Relaxed structures from a DFT study of P on Ru's site at the basal ⟨a⟩ edge dislocation in Ru (P63/mmc)

They can include metastable forms and reference structures, such as a clean host or a free molecule. Learned potentials proposed many of the starting structures, and made any amorphous part.

The defect in the dipole's cell (PRu743), relaxed in PBEsol with the first 502 atoms held:
744
Lattice="41.8698 0 0 0.0729 25.5336 2.3305 0 0 9.3219" pbc="T T T"
Ru 9.901 5.577 0.554
Ru 4.471 1.298 0.74
Ru 15.733 1.311 0.733
Ru 7.262 1.406 0.698
Ru 10.095 1.443 0.69
Ru 12.938 1.419 0.696
Ru 4.173 5.471 0.749
Ru 16.022 5.474 0.738
Ru 7.103 5.578 0.681
Ru 13.245 5.621 0.669
Ru 37.989 0.869 0.803
Ru 21.319 1.009 0.784
Ru 40.768 1.008 0.784
Ru 1.676 1.15 0.764
Ru 18.534 1.159 0.763
Ru 29.698 4.915 0.788
Ru 32.416 4.92 0.789
Ru 26.981 4.971 0.786
Ru 35.134 4.976 0.785
Ru 24.264 5.072 0.781
Ru 37.849 5.077 0.781
Ru 21.541 5.201 0.775
Ru 40.57 5.202 0.775
Ru 1.43 5.335 0.768
Ru 18.815 5.339 0.767
Ru 8.628 3.496 1.405
Ru 11.547 3.532 1.365
Ru 0.19 3.17 1.537
Ru 20.036 3.173 1.536
Ru 2.963 3.311 1.514
Ru 17.249 3.324 1.504
Ru 5.788 3.47 1.456
Ru 14.428 3.473 1.461
Ru 31.063 7.032 1.546
Ru 25.691 7.139 1.548
Ru 28.376 7.061 1.546
Ru 33.751 7.065 1.547
Ru 36.436 7.144 1.549
Ru 38.963 11.541 1.546
Ru 28.304 2.821 1.577
Ru 31.051 2.791 1.58
Ru 33.801 2.825 1.576
Ru 25.554 2.906 1.566
Ru 36.548 2.911 1.566
Ru 22.799 3.031 1.552
Ru 39.3 3.033 1.553
Ru 23.013 7.254 1.551
Ru 39.115 7.257 1.551
Ru 20.35 7.39 1.56
Ru 41.782 7.389 1.557
Ru 2.553 7.53 1.575
Ru 17.712 7.539 1.58
Ru 5.15 7.698 1.622
Ru 15.136 7.723 1.636
Ru 20.576 11.691 1.563
Ru 41.578 11.687 1.561
Ru 2.316 11.837 1.58
Ru 17.971 11.848 1.583
Ru 4.92 11.984 1.602
Ru 15.368 11.998 1.605
Ru 7.533 12.089 1.621
Ru 10.146 12.115 1.636
Ru 12.755 12.094 1.623
Ru 41.43 16 1.55
Ru 2.19 16.139 1.56
Ru 18.112 16.15 1.561
Ru 4.835 16.262 1.568
Ru 7.493 16.35 1.574
Ru 15.468 16.273 1.569
Ru 10.153 16.38 1.577
Ru 12.812 16.356 1.575
Ru 7.663 7.888 1.708
Ru 12.62 7.874 1.74
Ru 10.159 7.818 1.769
Ru 11.422 5.6 2.842
Ru 8.68 5.588 2.918
Ru 8.665 1.425 3.028
Ru 11.523 1.447 3.008
Ru 14.332 1.374 3.049
Ru 5.598 5.536 3.048
Ru 36.601 0.806 3.144
Ru 22.711 0.936 3.125
Ru 39.378 0.937 3.123
Ru 0.287 1.079 3.105
Ru 19.927 1.083 3.104
Ru 3.072 1.224 3.084
Ru 17.135 1.235 3.081
Ru 5.876 1.366 3.051
Ru 28.34 4.937 3.118
Ru 31.057 4.91 3.119
Ru 33.775 4.941 3.117
Ru 25.622 5.018 3.114
Ru 36.492 5.023 3.114
Ru 22.904 5.135 3.109
Ru 39.209 5.138 3.109
Ru 0.062 5.268 3.103
Ru 20.179 5.269 3.102
Ru 2.804 5.402 3.094
Ru 17.424 5.408 3.087
Ru 14.637 5.551 3.055
Ru 23.11 9.389 3.096
Ru 39.031 9.393 3.096
Ru 20.483 9.535 3.108
Ru 41.662 9.532 3.106
Ru 2.405 9.682 3.123
Ru 17.877 9.694 3.126
Ru 41.514 13.845 3.095
Ru 2.259 13.991 3.11
Ru 18.035 14.002 3.112
Ru 4.883 14.128 3.126
Ru 15.413 14.139 3.127
Ru 7.516 14.218 3.138
Ru 12.781 14.225 3.141
Ru 10.149 14.255 3.145
Ru 41.309 18.143 3.099
Ru 2.106 18.274 3.105
Ru 18.208 18.285 3.106
Ru 4.784 18.389 3.108
Ru 15.529 18.399 3.109
Ru 7.47 18.469 3.11
Ru 10.157 18.503 3.111
Ru 12.845 18.476 3.11
Ru 41.029 22.362 3.119
Ru 1.918 22.499 3.104
Ru 18.419 22.509 3.104
Ru 4.67 22.621 3.091
Ru 15.664 22.633 3.09
Ru 7.418 22.709 3.08
Ru 10.166 22.745 3.076
Ru 12.916 22.717 3.08
Ru 4.992 9.849 3.151
Ru 15.295 9.866 3.158
Ru 7.577 9.971 3.202
Ru 10.145 9.992 3.228
Ru 12.716 9.982 3.209
Ru 10.095 3.496 3.707
Ru 12.965 3.523 3.729
Ru 4.374 3.387 3.818
Ru 15.847 3.402 3.819
Ru 7.219 3.535 3.766
Ru 6.004 24.78 3.836
Ru 14.339 24.794 3.835
Ru 8.776 24.852 3.818
Ru 11.563 24.857 3.816
Ru 29.679 2.797 3.911
Ru 32.426 2.8 3.909
Ru 26.929 2.857 3.902
Ru 35.174 2.863 3.902
Ru 24.178 2.965 3.89
Ru 37.924 2.969 3.89
Ru 21.42 3.101 3.875
Ru 40.679 3.101 3.876
Ru 1.574 3.241 3.858
Ru 18.645 3.248 3.851
Ru 32.407 7.041 3.877
Ru 27.032 7.095 3.877
Ru 35.094 7.098 3.878
Ru 24.351 7.192 3.88
Ru 37.776 7.198 3.88
Ru 21.679 7.32 3.885
Ru 40.451 7.322 3.884
Ru 1.236 7.458 3.894
Ru 19.028 7.463 3.896
Ru 3.858 7.61 3.922
Ru 16.419 7.627 3.931
Ru 40.271 11.614 3.884
Ru 1.012 11.762 3.901
Ru 19.273 11.769 3.903
Ru 3.618 11.914 3.922
Ru 16.671 11.926 3.925
Ru 6.225 12.043 3.942
Ru 14.065 12.057 3.946
Ru 0.873 16.07 3.886
Ru 3.511 16.205 3.895
Ru 16.792 16.215 3.895
Ru 6.163 16.311 3.901
Ru 14.141 16.321 3.902
Ru 8.823 16.374 3.906
Ru 11.482 16.376 3.906
Ru 0.649 20.329 3.881
Ru 3.369 20.455 3.876
Ru 16.955 20.466 3.876
Ru 6.086 20.557 3.871
Ru 8.803 20.618 3.868
Ru 11.521 20.618 3.868
Ru 14.239 20.567 3.871
Ru 39.541 24.381 3.892
Ru 0.451 24.524 3.873
Ru 19.899 24.53 3.872
Ru 3.228 24.663 3.855
Ru 17.116 24.674 3.852
Ru 6.408 7.809 3.983
Ru 13.884 7.835 4.021
Ru 8.841 12.116 3.961
Ru 11.449 12.112 3.962
Ru 8.9 7.882 4.086
Ru 11.399 7.853 4.086
Ru 10.269 5.571 5.209
Ru 13.051 5.58 5.301
Ru 21.319 1.009 5.445
Ru 40.768 1.008 5.445
Ru 1.677 1.151 5.426
Ru 18.533 1.158 5.423
Ru 4.471 1.296 5.399
Ru 15.732 1.314 5.398
Ru 7.263 1.408 5.362
Ru 10.099 1.441 5.35
Ru 12.938 1.415 5.354
Ru 29.699 4.918 5.45
Ru 32.417 4.917 5.449
Ru 26.981 4.971 5.446
Ru 35.133 4.976 5.447
Ru 24.264 5.072 5.442
Ru 37.85 5.078 5.442
Ru 21.542 5.2 5.436
Ru 40.57 5.203 5.437
Ru 1.424 5.335 5.429
Ru 18.805 5.34 5.428
Ru 4.2 5.466 5.408
Ru 16.055 5.485 5.403
Ru 6.974 5.611 5.356
Ru 37.711 9.328 5.423
Ru 21.794 9.461 5.431
Ru 40.349 9.462 5.431
Ru 1.101 9.605 5.444
Ru 19.177 9.613 5.447
Ru 40.21 13.77 5.416
Ru 0.951 13.918 5.433
Ru 19.341 13.926 5.434
Ru 3.57 14.062 5.449
Ru 0.77 18.21 5.434
Ru 3.444 18.335 5.437
Ru 16.87 18.346 5.438
Ru 6.126 18.435 5.439
Ru 14.188 18.442 5.44
Ru 8.813 18.493 5.441
Ru 11.502 18.498 5.441
Ru 0.54 22.431 5.442
Ru 19.799 22.439 5.442
Ru 3.295 22.563 5.428
Ru 17.041 22.574 5.428
Ru 6.044 22.671 5.416
Ru 8.793 22.734 5.408
Ru 11.54 22.739 5.406
Ru 14.29 22.681 5.415
Ru 37.99 0.869 5.463
Ru 3.703 9.761 5.466
Ru 16.585 9.782 5.469
Ru 6.28 9.925 5.505
Ru 14.003 9.938 5.516
Ru 16.725 14.076 5.45
Ru 6.198 14.183 5.463
Ru 8.833 14.246 5.474
Ru 14.098 14.19 5.466
Ru 11.465 14.251 5.474
Ru 39.644 22.291 5.46
Ru 8.864 9.995 5.552
Ru 11.425 9.997 5.553
Ru 8.654 3.524 6.037
Ru 5.778 3.46 6.131
Ru 11.563 3.492 6.06
Ru 14.411 3.491 6.104
Ru 10.173 24.868 6.145
Ru 28.303 2.821 6.237
Ru 31.052 2.791 6.241
Ru 33.8 2.825 6.238
Ru 25.555 2.905 6.227
Ru 36.549 2.911 6.227
Ru 22.8 3.03 6.213
Ru 39.301 3.033 6.214
Ru 0.189 3.17 6.199
Ru 20.034 3.174 6.195
Ru 2.968 3.313 6.171
Ru 17.253 3.323 6.17
Ru 31.063 7.032 6.207
Ru 25.691 7.139 6.209
Ru 28.375 7.061 6.207
Ru 33.75 7.065 6.208
Ru 36.436 7.144 6.209
Ru 23.013 7.254 6.212
Ru 39.115 7.258 6.212
Ru 20.35 7.39 6.219
Ru 41.782 7.389 6.219
Ru 2.556 7.528 6.234
Ru 17.717 7.541 6.242
Ru 38.963 11.541 6.207
Ru 20.576 11.691 6.224
Ru 41.578 11.687 6.222
Ru 2.316 11.837 6.241
Ru 17.971 11.849 6.244
Ru 41.43 15.999 6.211
Ru 2.19 16.139 6.221
Ru 18.112 16.15 6.222
Ru 4.835 16.262 6.229
Ru 7.493 16.349 6.235
Ru 15.468 16.273 6.23
Ru 10.152 16.38 6.238
Ru 12.812 16.356 6.235
Ru 41.158 20.264 6.215
Ru 2.01 20.394 6.209
Ru 18.316 20.404 6.209
Ru 4.727 20.509 6.204
Ru 15.597 20.52 6.204
Ru 7.445 20.594 6.2
Ru 10.162 20.626 6.198
Ru 12.879 20.6 6.2
Ru 38.146 24.308 6.234
Ru 21.291 24.456 6.213
Ru 40.931 24.453 6.213
Ru 1.84 24.595 6.194
Ru 18.507 24.604 6.193
Ru 4.617 24.726 6.174
Ru 15.727 24.736 6.174
Ru 7.388 24.823 6.159
Ru 12.949 24.831 6.153
Ru 5.148 7.696 6.282
Ru 15.139 7.734 6.302
Ru 4.92 11.984 6.263
Ru 15.369 11.998 6.266
Ru 7.533 12.088 6.28
Ru 10.145 12.115 6.297
Ru 12.755 12.094 6.286
Ru 10.139 7.82 6.431
Ru 7.669 7.877 6.381
Ru 12.633 7.89 6.387
Ru 8.727 5.606 7.514
Ru 11.46 5.591 7.553
Ru 3.073 1.223 7.745
Ru 17.135 1.237 7.741
Ru 5.872 1.363 7.715
Ru 8.673 1.441 7.674
Ru 11.529 1.432 7.689
Ru 14.325 1.382 7.705
Ru 5.578 5.539 7.727
Ru 14.614 5.551 7.693
Ru 7.418 22.709 7.742
Ru 10.167 22.744 7.737
Ru 12.915 22.716 7.74
Ru 36.601 0.808 7.803
Ru 22.712 0.935 7.785
Ru 39.378 0.937 7.785
Ru 0.286 1.079 7.766
Ru 19.926 1.083 7.765
Ru 28.34 4.937 7.779
Ru 31.057 4.91 7.78
Ru 33.775 4.941 7.779
Ru 25.622 5.018 7.775
Ru 36.492 5.023 7.775
Ru 22.904 5.135 7.77
Ru 39.209 5.138 7.77
Ru 0.06 5.268 7.764
Ru 20.178 5.269 7.763
Ru 2.807 5.401 7.752
Ru 17.427 5.41 7.752
Ru 23.109 9.389 7.757
Ru 39.031 9.393 7.757
Ru 20.483 9.535 7.768
Ru 41.662 9.532 7.768
Ru 2.405 9.682 7.783
Ru 17.878 9.694 7.788
Ru 4.992 9.846 7.812
Ru 15.296 9.871 7.82
Ru 41.515 13.844 7.756
Ru 2.259 13.991 7.771
Ru 18.035 14.002 7.772
Ru 4.883 14.127 7.786
Ru 15.413 14.14 7.789
Ru 7.516 14.219 7.8
Ru 12.781 14.225 7.801
Ru 10.149 14.255 7.806
Ru 41.309 18.143 7.761
Ru 2.105 18.275 7.767
Ru 18.207 18.285 7.767
Ru 4.785 18.389 7.769
Ru 15.53 18.399 7.77
Ru 7.469 18.47 7.771
Ru 10.158 18.503 7.772
Ru 12.845 18.476 7.771
Ru 41.028 22.362 7.781
Ru 1.919 22.499 7.765
Ru 18.419 22.508 7.765
Ru 4.671 22.622 7.751
Ru 15.664 22.633 7.752
Ru 7.572 9.978 7.861
Ru 10.147 9.992 7.889
Ru 12.711 9.979 7.872
Ru 7.233 3.523 8.403
Ru 10.09 3.501 8.373
Ru 12.978 3.547 8.415
Ru 21.419 3.101 8.536
Ru 40.678 3.101 8.538
Ru 1.576 3.241 8.517
Ru 18.647 3.249 8.515
Ru 4.365 3.387 8.488
Ru 15.836 3.402 8.469
Ru 32.407 7.04 8.538
Ru 27.032 7.094 8.539
Ru 35.094 7.1 8.539
Ru 24.351 7.193 8.541
Ru 37.776 7.197 8.541
Ru 21.679 7.32 8.545
Ru 40.451 7.322 8.545
Ru 40.271 11.614 8.545
Ru 0.873 16.071 8.547
Ru 0.649 20.33 8.542
Ru 3.37 20.455 8.537
Ru 16.956 20.466 8.537
Ru 6.086 20.557 8.532
Ru 8.803 20.615 8.529
Ru 11.521 20.622 8.529
Ru 14.238 20.566 8.532
Ru 0.45 24.524 8.534
Ru 19.899 24.531 8.533
Ru 3.229 24.663 8.515
Ru 17.116 24.675 8.513
Ru 6.003 24.781 8.498
Ru 8.778 24.85 8.479
Ru 14.338 24.793 8.495
Ru 11.565 24.858 8.479
Ru 29.678 2.797 8.571
Ru 32.425 2.8 8.572
Ru 26.929 2.857 8.563
Ru 35.175 2.863 8.563
Ru 24.178 2.964 8.551
Ru 37.923 2.969 8.551
Ru 1.237 7.458 8.554
Ru 19.03 7.463 8.559
Ru 3.858 7.607 8.583
Ru 16.42 7.631 8.595
Ru 1.012 11.762 8.562
Ru 19.273 11.769 8.564
Ru 3.618 11.912 8.583
Ru 16.671 11.928 8.587
Ru 6.224 12.047 8.604
Ru 8.841 12.112 8.62
Ru 11.449 12.118 8.625
Ru 14.064 12.053 8.607
Ru 3.511 16.204 8.556
Ru 16.792 16.216 8.557
Ru 6.163 16.312 8.562
Ru 14.141 16.32 8.564
Ru 8.823 16.373 8.567
Ru 11.483 16.377 8.567
Ru 39.541 24.382 8.554
Ru 6.411 7.811 8.66
Ru 13.888 7.837 8.66
Ru 8.905 7.877 8.739
Ru 11.405 7.865 8.753
Ru 37.71 9.328 10.084
Ru 21.794 9.461 10.093
Ru 40.349 9.461 10.092
Ru 1.102 9.605 10.105
Ru 19.177 9.613 10.107
Ru 3.701 9.763 10.126
Ru 16.581 9.779 10.133
Ru 40.21 13.77 10.077
Ru 0.951 13.918 10.094
Ru 19.341 13.926 10.095
Ru 3.57 14.063 10.11
Ru 16.725 14.075 10.112
Ru 6.198 14.181 10.124
Ru 8.833 14.248 10.134
Ru 11.465 14.249 10.136
Ru 14.098 14.192 10.126
Ru 0.77 18.21 10.094
Ru 3.444 18.335 10.098
Ru 16.87 18.346 10.099
Ru 6.126 18.434 10.101
Ru 14.188 18.444 10.101
Ru 8.813 18.495 10.102
Ru 11.502 18.497 10.102
Ru 39.642 22.291 10.123
Ru 0.54 22.431 10.102
Ru 19.8 22.439 10.104
Ru 3.295 22.563 10.089
Ru 17.041 22.575 10.089
Ru 6.044 22.671 10.077
Ru 8.793 22.735 10.068
Ru 11.541 22.739 10.069
Ru 14.289 22.68 10.076
Ru 6.283 9.923 10.167
Ru 14.004 9.938 10.177
Ru 8.863 10.001 10.21
Ru 11.424 9.991 10.218
Ru 4.617 24.724 10.837
Ru 15.725 24.739 10.833
Ru 7.392 24.823 10.816
Ru 12.953 24.833 10.817
Ru 10.167 24.869 10.807
Ru 41.159 20.264 10.876
Ru 2.01 20.394 10.87
Ru 18.316 20.404 10.87
Ru 4.728 20.509 10.865
Ru 15.597 20.52 10.865
Ru 7.445 20.593 10.861
Ru 10.162 20.626 10.859
Ru 12.88 20.6 10.861
Ru 38.145 24.309 10.896
Ru 21.292 24.456 10.874
Ru 40.932 24.453 10.874
Ru 1.84 24.595 10.855
Ru 18.506 24.604 10.854
Ru 26.886 0.737 0.818
Ru 29.656 0.663 0.824
Ru 32.436 0.669 0.827
Ru 35.211 0.752 0.817
Ru 24.103 0.866 0.801
Ru 28.435 11.294 1.531
Ru 31.072 11.262 1.526
Ru 33.709 11.305 1.53
Ru 25.805 11.396 1.538
Ru 36.339 11.411 1.538
Ru 28.523 15.519 1.494
Ru 31.054 15.484 1.472
Ru 33.623 15.562 1.482
Ru 25.954 15.693 1.513
Ru 36.205 15.708 1.519
Ru 23.359 15.856 1.543
Ru 38.806 15.855 1.539
Ru 23.186 11.541 1.551
Ru 20.745 16.006 1.553
Ru 31.075 13.383 3.048
Ru 31.047 17.643 2.964
Ru 33.528 17.656 2.988
Ru 26.096 17.823 3.05
Ru 33.828 0.707 3.149
Ru 25.494 0.801 3.137
Ru 31.068 9.146 3.088
Ru 28.407 9.174 3.09
Ru 33.731 9.183 3.088
Ru 25.75 9.263 3.092
Ru 36.387 9.273 3.091
Ru 28.46 13.418 3.06
Ru 33.688 13.446 3.051
Ru 25.85 13.537 3.063
Ru 36.297 13.556 3.064
Ru 23.253 13.696 3.084
Ru 38.902 13.7 3.081
Ru 20.647 13.85 3.098
Ru 28.583 17.6 3.061
Ru 36.054 17.848 3.058
Ru 23.51 18.001 3.09
Ru 38.657 18.006 3.09
Ru 20.876 18.149 3.102
Ru 23.955 22.222 3.134
Ru 38.26 22.221 3.14
Ru 21.181 22.366 3.12
Ru 28.277 0.696 3.152
Ru 31.044 0.658 3.156
Ru 29.639 21.948 3.176
Ru 32.581 21.938 3.229
Ru 26.797 22.056 3.193
Ru 35.457 22.089 3.172
Ru 29.795 15.504 3.815
Ru 32.353 15.519 3.799
Ru 27.208 15.583 3.841
Ru 34.931 15.616 3.839
Ru 29.718 7.038 3.878
Ru 27.117 11.342 3.867
Ru 29.755 11.278 3.858
Ru 32.392 11.28 3.859
Ru 35.024 11.353 3.865
Ru 24.493 11.464 3.877
Ru 37.652 11.476 3.873
Ru 21.88 11.616 3.887
Ru 24.641 15.766 3.866
Ru 37.509 15.78 3.863
Ru 22.048 15.929 3.881
Ru 40.115 15.928 3.876
Ru 19.429 16.08 3.888
Ru 25.143 20.06 3.897
Ru 37.036 20.07 3.901
Ru 22.409 20.202 3.889
Ru 39.799 20.196 3.89
Ru 19.676 20.338 3.882
Ru 28.304 24.093 3.942
Ru 31.11 24.063 3.931
Ru 33.944 24.109 3.934
Ru 25.483 24.227 3.907
Ru 36.753 24.244 3.913
Ru 22.683 24.384 3.891
Ru 28.098 19.938 3.988
Ru 34.278 19.93 3.956
Ru 30.941 19.916 4.063
Ru 29.816 17.635 5.311
Ru 32.279 17.615 5.255
Ru 27.356 17.694 5.318
Ru 27.078 9.215 5.421
Ru 29.737 9.155 5.417
Ru 32.399 9.159 5.418
Ru 35.059 9.224 5.42
Ru 24.428 9.324 5.425
Ru 29.767 13.41 5.384
Ru 32.381 13.411 5.379
Ru 27.153 13.474 5.396
Ru 34.993 13.496 5.392
Ru 24.553 13.617 5.407
Ru 37.599 13.625 5.405
Ru 21.951 13.773 5.422
Ru 34.777 17.749 5.363
Ru 24.817 17.923 5.406
Ru 37.347 17.931 5.405
Ru 22.2 18.079 5.429
Ru 39.979 18.074 5.428
Ru 19.543 18.218 5.436
Ru 26.883 0.743 5.472
Ru 29.663 0.666 5.489
Ru 32.435 0.676 5.488
Ru 35.216 0.758 5.476
Ru 24.102 0.867 5.461
Ru 34.032 22.006 5.527
Ru 25.358 22.145 5.479
Ru 36.862 22.155 5.485
Ru 22.569 22.294 5.461
Ru 28.256 21.991 5.564
Ru 31.14 22.018 5.558
Ru 31.072 15.51 6.136
Ru 28.436 11.302 6.19
Ru 31.073 11.27 6.186
Ru 33.709 11.315 6.191
Ru 25.804 11.399 6.202
Ru 36.34 11.409 6.199
Ru 23.185 11.541 6.212
Ru 28.501 15.534 6.154
Ru 33.635 15.564 6.153
Ru 25.93 15.675 6.194
Ru 36.218 15.697 6.184
Ru 23.351 15.851 6.204
Ru 38.81 15.855 6.201
Ru 20.741 16.006 6.216
Ru 26.53 19.975 6.234
Ru 23.791 20.134 6.227
Ru 38.419 20.13 6.224
Ru 21.036 20.27 6.217
Ru 26.891 24.159 6.246
Ru 24.081 24.31 6.229
Ru 32.611 19.948 6.312
Ru 35.673 19.997 6.256
Ru 29.708 24.066 6.289
Ru 32.551 24.1 6.264
Ru 35.352 24.176 6.251
Ru 29.859 19.929 6.432
Ru 28.61 17.662 7.612
Ru 31.057 17.702 7.562
Ru 31.068 9.148 7.748
Ru 33.729 9.184 7.75
Ru 28.46 13.425 7.72
Ru 31.078 13.397 7.709
Ru 33.685 13.443 7.72
Ru 25.857 13.547 7.736
Ru 36.294 13.56 7.728
Ru 23.255 13.696 7.746
Ru 38.902 13.699 7.742
Ru 33.528 17.656 7.666
Ru 26.104 17.838 7.739
Ru 36.049 17.854 7.725
Ru 28.271 0.698 7.813
Ru 31.052 0.659 7.822
Ru 33.822 0.708 7.818
Ru 25.495 0.8 7.802
Ru 28.407 9.175 7.751
Ru 25.751 9.265 7.754
Ru 36.386 9.274 7.753
Ru 20.649 13.851 7.76
Ru 23.519 18.004 7.755
Ru 38.658 18.002 7.752
Ru 20.876 18.149 7.764
Ru 26.754 22.077 7.816
Ru 35.458 22.081 7.832
Ru 23.962 22.223 7.804
Ru 38.262 22.224 7.8
Ru 21.177 22.367 7.779
Ru 29.674 21.982 7.923
Ru 32.618 22.03 7.871
Ru 29.718 7.035 8.54
Ru 29.755 11.277 8.515
Ru 32.39 11.29 8.517
Ru 27.12 11.351 8.526
Ru 35.025 11.359 8.525
Ru 24.494 11.471 8.537
Ru 37.651 11.477 8.534
Ru 21.88 11.617 8.549
Ru 29.79 15.503 8.472
Ru 32.346 15.529 8.476
Ru 27.228 15.619 8.51
Ru 34.922 15.632 8.504
Ru 24.652 15.774 8.531
Ru 37.507 15.779 8.526
Ru 22.052 15.93 8.541
Ru 40.114 15.929 8.537
Ru 19.431 16.079 8.55
Ru 22.4 20.202 8.55
Ru 19.676 20.337 8.544
Ru 27.919 19.954 8.578
Ru 34.166 19.975 8.591
Ru 25.172 20.071 8.57
Ru 37.06 20.068 8.567
Ru 39.793 20.195 8.55
Ru 28.282 24.113 8.597
Ru 31.128 24.058 8.624
Ru 33.958 24.138 8.594
Ru 25.48 24.239 8.571
Ru 36.755 24.245 8.57
Ru 22.682 24.384 8.55
Ru 31.378 19.981 8.689
P 29.823 17.635 9.804
Ru 32.138 17.685 9.942
Ru 29.768 13.399 10.045
Ru 32.379 13.405 10.044
Ru 27.495 17.79 10.03
Ru 34.733 17.775 10.003
Ru 27.077 9.216 10.08
Ru 29.738 9.165 10.077
Ru 32.4 9.159 10.077
Ru 35.06 9.223 10.081
Ru 24.428 9.324 10.085
Ru 27.156 13.475 10.056
Ru 34.992 13.493 10.052
Ru 24.556 13.621 10.069
Ru 37.597 13.63 10.066
Ru 21.954 13.776 10.083
Ru 24.857 17.929 10.058
Ru 37.331 17.938 10.069
Ru 22.211 18.08 10.087
Ru 39.977 18.073 10.088
Ru 19.544 18.218 10.097
Ru 36.866 22.153 10.144
Ru 22.567 22.294 10.117
Ru 28.216 21.996 10.182
Ru 34.042 22.042 10.19
Ru 25.37 22.148 10.154
Ru 31.144 21.942 10.265
Ru 29.422 19.725 10.899
Ru 26.6 20.003 10.923
Ru 35.642 20.009 10.903
Ru 23.775 20.129 10.887
Ru 38.432 20.129 10.887
Ru 21.041 20.268 10.876
Ru 29.7 24.072 10.927
Ru 32.537 24.066 10.945
Ru 26.895 24.159 10.917
Ru 35.355 24.182 10.914
Ru 24.079 24.308 10.89
Ru 32.898 19.874 11
